Relaxed structures from a DFT study of the gas-phase insertion Nb(CH3)3Cl2 + SiH2 → Nb(SiH2CH3)(CH3)2Cl2

They can include metastable forms and fragments. Learned potentials proposed many of the starting structures.

A free molecule (3 C, 2 Cl, 11 H, 1 Nb and 1 Si atoms, singlet), relaxed in ωB97X-D3(BJ):
18
pbc="F F F"
Nb 0.998 0.332 -0.998
C -0.343 1.995 -0.798
H -1.397 1.902 -0.504
H -0.299 2.369 -1.844
H 0.129 2.747 -0.144
C 1.521 -1.553 -0.114
H 2.002 -2.022 -0.998
H 0.79 -2.259 0.303
H 2.298 -1.376 0.648
C -1.807 -0.804 0.752
H -1.582 -1.788 0.315
H -2.43 -0.96 1.647
H -2.399 -0.235 0.019
Si -0.232 0.114 1.226
H 0.486 -0.667 2.275
H -0.602 1.405 1.877
Cl 3.003 1.404 -0.912
Cl -0.135 -0.604 -2.749
